Relaxed surfaces of KCu6O8 (Pmmm)

Miller indices refer to the conventional cell with roughly a = 5.5 Å, b = 5.1 Å, c = 7.0 Å. A slab's termination, or an adsorbate's site, needn't be the most stable one. Unless it was free, the lattice is the bulk crystal's, which may come from another functional.

A (101) slab (18 Cu, 3 K and 24 O atoms), relaxed in r2SCAN:
45
Lattice="5.1181 0 0 0 8.8525 0 0 0 28.0738" pbc="T T F"
O 1.335 7.157 7.834
O 3.783 7.157 7.834
Cu 2.559 5.895 8.285
Cu 0 6.202 8.694
Cu 2.559 8.254 8.841
O 1.326 5.075 9.356
O 3.792 5.075 9.356
K 0 2.758 9.841
O 1.317 0.28 9.955
O 3.801 0.28 9.955
Cu 2.559 5.866 10.673
Cu 0 7.997 10.814
Cu 2.559 1.05 11.065
O 1.321 6.892 11.685
O 3.797 6.892 11.685
O 1.327 1.95 12.098
O 3.791 1.95 12.098
Cu 2.559 7.791 12.685
Cu 0 0.85 12.955
Cu 2.559 2.821 13.192
O 1.328 8.595 13.795
O 3.79 8.595 13.795
K 0 6.149 14.032
O 1.328 3.7 14.272
O 3.79 3.7 14.272
Cu 2.559 0.621 14.876
Cu 0 2.593 15.112
Cu 2.559 4.507 15.38
O 1.327 1.492 15.969
O 3.791 1.492 15.969
O 1.321 5.408 16.379
O 3.797 5.408 16.379
Cu 2.559 2.395 16.999
Cu 0 4.304 17.249
Cu 2.559 6.432 17.393
O 1.318 3.168 18.108
O 3.8 3.168 18.108
K 0 0.688 18.228
O 1.325 7.223 18.709
O 3.793 7.223 18.709
Cu 2.559 4.045 19.221
Cu 0 6.095 19.369
Cu 2.559 6.403 19.783
O 1.334 5.138 20.229
O 3.784 5.138 20.229

A (001) slab (24 Cu, 4 K and 32 O atoms), relaxed in r2SCAN:
60
Lattice="7.5264 0 0 0.5654 7.5051 0 0 0 29.3686" pbc="T T F"
K 0.011 0.01 8.029
O 5.617 0.058 9.819
O 3.917 1.844 9.849
O 7.612 1.909 9.841
O 2.133 3.767 9.849
O 0.48 5.597 9.819
O 2.476 7.447 9.841
Cu 3.765 0.001 9.87
Cu 5.755 1.907 9.899
O 5.96 3.736 9.861
Cu 0.284 3.754 9.87
Cu 2.334 5.595 9.899
O 4.173 5.663 9.861
Cu 1.014 0.941 11.241
Cu 3.029 2.809 11.229
Cu 5.065 4.698 11.243
Cu 7.078 6.564 11.223
Cu 3.762 0 12.625
O 5.619 0.043 12.613
O 3.944 1.851 12.622
Cu 5.788 1.879 12.56
O 7.63 1.903 12.634
O 5.951 3.714 12.635
Cu 0.283 3.751 12.625
O 2.142 3.794 12.622
O 0.465 5.6 12.613
Cu 2.309 5.63 12.56
O 4.151 5.655 12.635
O 2.47 7.466 12.634
K 4.039 3.746 14.687
K 8.079 7.493 14.681
O 5.603 0.022 16.738
O 3.924 1.833 16.74
O 7.61 1.885 16.742
Cu 7.792 3.735 16.743
O 2.123 3.775 16.74
O 0.442 5.585 16.738
O 2.451 7.447 16.742
Cu 4.31 7.49 16.743
Cu 5.767 1.857 16.809
O 5.935 3.693 16.751
Cu 2.285 5.611 16.809
O 4.128 5.641 16.751
Cu 1.001 0.928 18.134
Cu 3.015 2.796 18.133
Cu 5.044 4.678 18.14
Cu 7.056 6.545 18.131
O 5.597 0.003 19.512
O 3.946 1.83 19.533
Cu 5.802 1.831 19.47
O 7.641 1.895 19.515
O 5.94 3.681 19.544
Cu 7.793 3.738 19.498
O 2.121 3.797 19.533
O 0.424 5.581 19.512
Cu 2.262 5.648 19.47
O 4.117 5.647 19.544
O 2.463 7.477 19.515
Cu 4.313 7.49 19.498
K 4.025 3.734 21.339

A (201) slab (24 Cu, 4 K and 32 O atoms), relaxed in r2SCAN:
60
Lattice="5.1181 0 0 0 14.887 0 0 0 24.798" pbc="T T F"
Cu 2.559 14.199 7.887
O 1.283 0.761 8.051
O 3.836 0.761 8.051
O 1.339 7.921 8.063
O 3.779 7.921 8.063
Cu 2.559 6.58 8.154
Cu 0 6.767 8.636
Cu 0 14.461 8.603
K 0 3.173 8.676
O 1.287 13.2 8.949
O 3.831 13.2 8.949
O 1.327 5.497 8.957
O 3.791 5.497 8.957
Cu 2.559 1.287 9.348
Cu 2.559 8.683 9.328
Cu 2.559 13.616 10.278
Cu 2.559 5.875 10.446
O 1.324 9.187 10.639
O 3.794 9.187 10.639
O 1.327 1.809 10.651
O 3.791 1.809 10.651
K 0 11.627 10.934
Cu 0 0.497 11.154
Cu 0 7.868 11.163
O 1.324 14.05 11.6
O 3.794 14.05 11.6
O 1.321 6.575 11.704
O 3.797 6.575 11.704
Cu 2.559 2.334 11.921
Cu 2.559 9.706 11.899
Cu 2.559 7.223 12.88
Cu 2.559 14.581 12.862
O 1.321 10.353 13.075
O 3.797 10.353 13.075
O 1.324 2.866 13.183
O 3.794 2.866 13.183
Cu 0 1.532 13.628
Cu 0 9.06 13.615
K 0 5.294 13.845
O 1.327 0.22 14.131
O 3.791 0.22 14.131
O 1.323 7.741 14.139
O 3.795 7.741 14.139
Cu 2.559 11.052 14.333
Cu 2.559 3.3 14.504
Cu 2.559 0.742 15.434
Cu 2.559 8.244 15.45
O 1.287 3.717 15.832
O 3.831 3.717 15.832
O 1.327 11.429 15.822
O 3.791 11.429 15.822
Cu 0 10.158 16.143
K 0 13.748 16.109
Cu 0 2.456 16.179
Cu 2.559 10.346 16.626
O 1.283 1.269 16.732
O 3.835 1.269 16.732
O 1.339 9.005 16.716
O 3.78 9.005 16.716
Cu 2.559 2.718 16.895

A (110) slab (18 Cu, 3 K and 24 O atoms), relaxed in r2SCAN:
45
Lattice="6.9043 0 0 0.0179 7.5264 0 0 0 26.8622" pbc="T T F"
O 0.268 7.377 7.553
Cu 0.267 5.671 8.018
O 0.013 3.855 8.234
Cu 0.193 1.1 8.777
O 1.443 5.631 9.575
K 3.603 7.252 9.601
O 1.626 1.882 9.732
O 5.681 1.938 9.714
Cu 1.423 3.766 9.676
Cu 5.835 3.785 9.74
O 5.691 5.578 9.778
Cu 0.148 6.49 10.651
Cu 5.63 1.744 11.548
Cu 1.45 1.712 11.55
O 1.446 3.53 11.614
O 5.474 3.565 11.562
O 1.539 7.387 11.587
O 5.671 7.431 11.584
Cu 0.021 4.466 12.516
O 1.416 1.527 13.382
O 5.513 1.564 13.378
K 3.476 3.469 13.429
Cu 1.422 7.217 13.433
Cu 5.55 7.248 13.426
O 1.438 5.374 13.48
O 5.537 5.412 13.475
Cu 0.026 2.474 14.338
O 5.506 3.409 15.241
O 1.479 3.373 15.294
Cu 1.321 5.193 15.309
Cu 5.504 5.226 15.306
O 1.301 7.033 15.276
O 5.434 7.079 15.272
Cu 6.809 0.445 16.203
O 1.263 1.355 17.07
Cu 1.116 3.147 17.115
O 1.27 4.996 17.143
O 5.329 5.054 17.124
Cu 5.535 3.169 17.177
O 5.517 1.303 17.272
K 3.37 7.206 17.263
Cu 6.761 5.837 18.082
O 0.035 3.076 18.622
Cu 6.677 1.262 18.845
O 6.693 7.082 19.309

A (100) slab (12 Cu, 2 K and 16 O atoms), relaxed in r2SCAN:
30
Lattice="5.1181 0 0 0 6.9043 0 0 0 26.6063" pbc="T T F"
Cu 2.559 6.891 8.505
O 1.294 1.294 9.158
O 3.824 1.294 9.158
O 1.296 5.584 9.169
O 3.822 5.584 9.169
Cu 0 6.893 9.278
K 0 3.439 10.407
Cu 2.559 1.367 10.542
Cu 2.559 5.52 10.551
O 1.328 1.406 11.933
O 3.79 1.406 11.933
O 1.327 5.48 11.933
O 3.791 5.48 11.933
Cu 0 6.898 11.961
Cu 2.559 1.418 13.3
Cu 2.559 5.497 13.3
Cu 0 0.018 14.639
O 1.327 1.436 14.667
O 3.791 1.436 14.667
O 1.328 5.509 14.667
O 3.79 5.509 14.667
Cu 2.559 1.395 16.05
Cu 2.559 5.548 16.059
K 0 3.477 16.193
Cu 0 0.022 17.322
O 1.296 1.331 17.431
O 3.822 1.331 17.431
O 1.294 5.621 17.443
O 3.824 5.621 17.443
Cu 2.559 0.024 18.096

A (010) slab (18 Cu, 3 K and 24 O atoms), relaxed in r2SCAN:
45
Lattice="5.5182 0 0 -0.0223 6.9043 0 0 0 30.9144" pbc="T T F"
O 1.385 2.491 7.875
O 4.154 2.487 7.866
K 0.013 4.674 7.924
Cu 0.01 1.395 8.307
Cu 2.769 1.402 8.3
O 1.39 0.227 8.727
O 4.149 0.219 8.704
Cu 4.098 6.567 10.439
Cu 1.38 6.605 10.478
O 1.383 1.246 11.624
O 4.132 1.176 11.633
O 1.352 5.185 11.639
O 4.113 5.179 11.64
Cu 0.001 1.266 12.833
Cu 5.491 5.371 12.849
Cu 2.756 1.296 12.851
Cu 2.733 5.322 12.873
O 1.367 1.367 14.075
O 4.148 1.353 14.067
O 1.339 5.482 14.084
O 4.126 5.458 14.086
K 5.506 3.414 15.4
Cu 1.355 6.876 15.402
Cu 4.116 6.859 15.396
O 4.153 1.348 16.715
O 1.367 1.372 16.713
O 1.345 5.477 16.731
O 4.125 5.463 16.723
Cu 2.759 1.507 17.926
Cu 2.737 5.533 17.948
Cu 0.002 1.458 17.95
Cu 5.492 5.564 17.965
O 1.38 1.649 19.159
O 4.14 1.642 19.16
O 4.109 5.582 19.174
O 1.361 5.651 19.165
Cu 4.113 0.223 20.321
Cu 1.395 0.26 20.359
O 1.344 6.608 22.094
O 4.103 6.6 22.072
Cu 2.723 5.425 22.498
Cu 5.482 5.432 22.49
K 5.481 2.153 22.872
O 1.339 4.34 22.933
O 4.107 4.335 22.92
